Relaxed structures: Nb(110) on NaTaO3(120) (orthorhombic perovskite structure)

The metal film is strained to fit the substrate, and the learned potential PET-MAD placed it. DFT then relaxed the substrate's upper half and the film's two nearest planes, with the rest of the film rigid.

The substrate's slab alone (12 Na, 36 O and 12 Ta atoms), relaxed in r2SCAN+rVV10:
60
Lattice="0 5.4348 0 -13.4578 0 0 0 0 29.55" pbc="T T F"
O -7.505 2.394 5.5
O -0.742 2.778 5.554
Na -9.677 2.643 6.118
Na -2.933 2.764 6.199
O -9.87 4.863 6.743
O -3.122 0.544 6.775
O -5.266 4.085 6.868
Ta -13.196 2.761 7.011
Ta -6.6 2.755 6.979
O -11.685 1.618 7.057
O -12.685 4.512 7.475
O -5.806 1.216 7.7
Ta -10.954 5.404 8.044
Ta -4.253 5.406 8.034
Na -1.227 0.015 8.257
O -7.878 3.179 8.258
O -0.876 2.279 8.396
Na -7.748 0.028 8.475
O -3.192 3.898 8.657
O -9.702 1.158 8.953
O -10.445 3.878 9.247
O -3.39 1.219 9.373
O -5.603 4.974 9.793
O -12.241 0.422 9.888
Na -12.334 2.703 10.043
Ta -9.039 2.717 9.982
Ta -2.276 2.718 9.986
Na -5.39 2.648 10.107
O -1.087 4.294 10.298
O -7.465 1.577 10.545
O -8.155 4.29 10.796
O -1.097 1.56 11.022
Na -10.236 5.356 11.233
Ta -13.343 0.001 11.331
Ta -6.576 0 11.334
Na -3.275 5.42 11.273
O -3.37 3.143 11.432
O -10.007 2.258 11.527
O -12.273 3.909 11.933
O -5.157 1.152 12.067
O -5.921 3.865 12.356
O -12.385 1.148 12.668
Na -7.904 2.779 12.863
O -1.276 5.013 12.943
O -7.696 0.471 13.072
Na -0.955 2.736 13.058
Ta -11.378 2.705 13.277
Ta -4.674 2.679 13.271
O -9.933 4.103 13.519
O -2.939 1.804 13.857
O -3.954 4.339 14.246
Ta -2.445 0.047 14.31
Ta -9.021 0.097 14.314
O -10.221 1.545 14.449
O -12.531 3.217 14.541
O -5.757 2.139 14.571
Na -12.76 5.43 15.086
Na -5.979 5.337 15.154
O -1.466 0.035 15.781
O -8.155 5.043 15.779

The substrate's slab alone (12 Na, 36 O and 12 Ta atoms), relaxed in r2SCAN+rVV10:
60
Lattice="0 5.4348 0 -13.4578 0 0 0 0 29.55" pbc="T T F"
O -7.505 2.394 5.5
O -0.742 2.778 5.554
Na -9.677 2.643 6.118
Na -2.933 2.764 6.199
O -9.87 4.863 6.743
O -3.122 0.544 6.775
O -5.266 4.085 6.868
Ta -13.196 2.761 7.011
Ta -6.6 2.755 6.979
O -11.685 1.618 7.057
O -12.685 4.512 7.475
O -5.806 1.216 7.7
Ta -10.954 5.404 8.044
Ta -4.253 5.406 8.034
Na -1.227 0.015 8.257
O -7.878 3.179 8.258
O -0.876 2.279 8.396
Na -7.748 0.028 8.475
O -3.192 3.898 8.657
O -9.702 1.158 8.953
O -10.445 3.878 9.247
O -3.39 1.219 9.373
O -5.603 4.974 9.793
O -12.241 0.422 9.888
Na -12.334 2.703 10.043
Ta -9.039 2.717 9.982
Ta -2.276 2.718 9.986
Na -5.39 2.648 10.107
O -1.087 4.294 10.298
O -7.465 1.577 10.545
O -8.15 4.285 10.798
O -1.111 1.549 11.015
Na -10.223 5.365 11.213
Ta -6.574 0.001 11.337
Ta -13.34 5.434 11.332
Na -3.271 5.428 11.279
O -3.373 3.147 11.429
O -10.014 2.254 11.523
O -12.225 3.939 11.944
O -5.169 1.164 12.07
O -5.91 3.881 12.373
O -12.432 1.192 12.65
Na -7.868 2.751 12.837
O -1.271 4.989 12.932
O -7.738 0.469 13.06
Na -0.935 2.726 13.052
Ta -11.363 2.692 13.284
Ta -4.658 2.686 13.275
O -9.817 3.946 13.611
O -2.927 1.787 13.837
Ta -9.017 0.043 14.335
Ta -2.413 0.04 14.311
O -3.922 4.33 14.266
O -10.349 1.376 14.446
O -12.493 3.259 14.544
O -5.737 2.145 14.578
Na -12.685 0.036 15.134
Na -5.94 5.361 15.19
O -1.414 0.065 15.772
O -8.114 5.114 15.812

The strained film alone (40 Nb atoms), relaxed in r2SCAN+rVV10:
40
Lattice="0 5.4348 0 -13.4578 0 0 0 0 29.55" pbc="T T F"
Nb -7.407 0.192 17.898
Nb -12.79 0.736 17.898
Nb -4.715 1.279 17.898
Nb -10.098 1.823 17.898
Nb -2.024 2.366 17.898
Nb -7.407 2.91 17.898
Nb -12.79 3.453 17.898
Nb -4.715 3.997 17.898
Nb -10.098 4.54 17.898
Nb -2.024 5.084 17.898
Nb -3.37 0.464 20.225
Nb -8.754 1.008 20.225
Nb -0.679 1.551 20.225
Nb -6.062 2.095 20.225
Nb -11.445 2.638 20.225
Nb -3.37 3.182 20.225
Nb -8.754 3.725 20.225
Nb -0.679 4.269 20.225
Nb -6.062 4.812 20.225
Nb -11.445 5.356 20.225
Nb -7.408 0.193 22.605
Nb -12.791 0.737 22.605
Nb -4.716 1.28 22.605
Nb -10.099 1.824 22.605
Nb -2.025 2.367 22.605
Nb -7.408 2.911 22.605
Nb -12.791 3.454 22.605
Nb -4.716 3.997 22.605
Nb -10.099 4.541 22.605
Nb -2.025 5.085 22.605
Nb -3.371 0.465 24.936
Nb -8.754 1.008 24.936
Nb -0.679 1.552 24.936
Nb -6.062 2.095 24.936
Nb -11.445 2.639 24.936
Nb -3.371 3.182 24.936
Nb -8.754 3.726 24.936
Nb -0.679 4.269 24.936
Nb -6.062 4.813 24.936
Nb -11.445 5.356 24.936
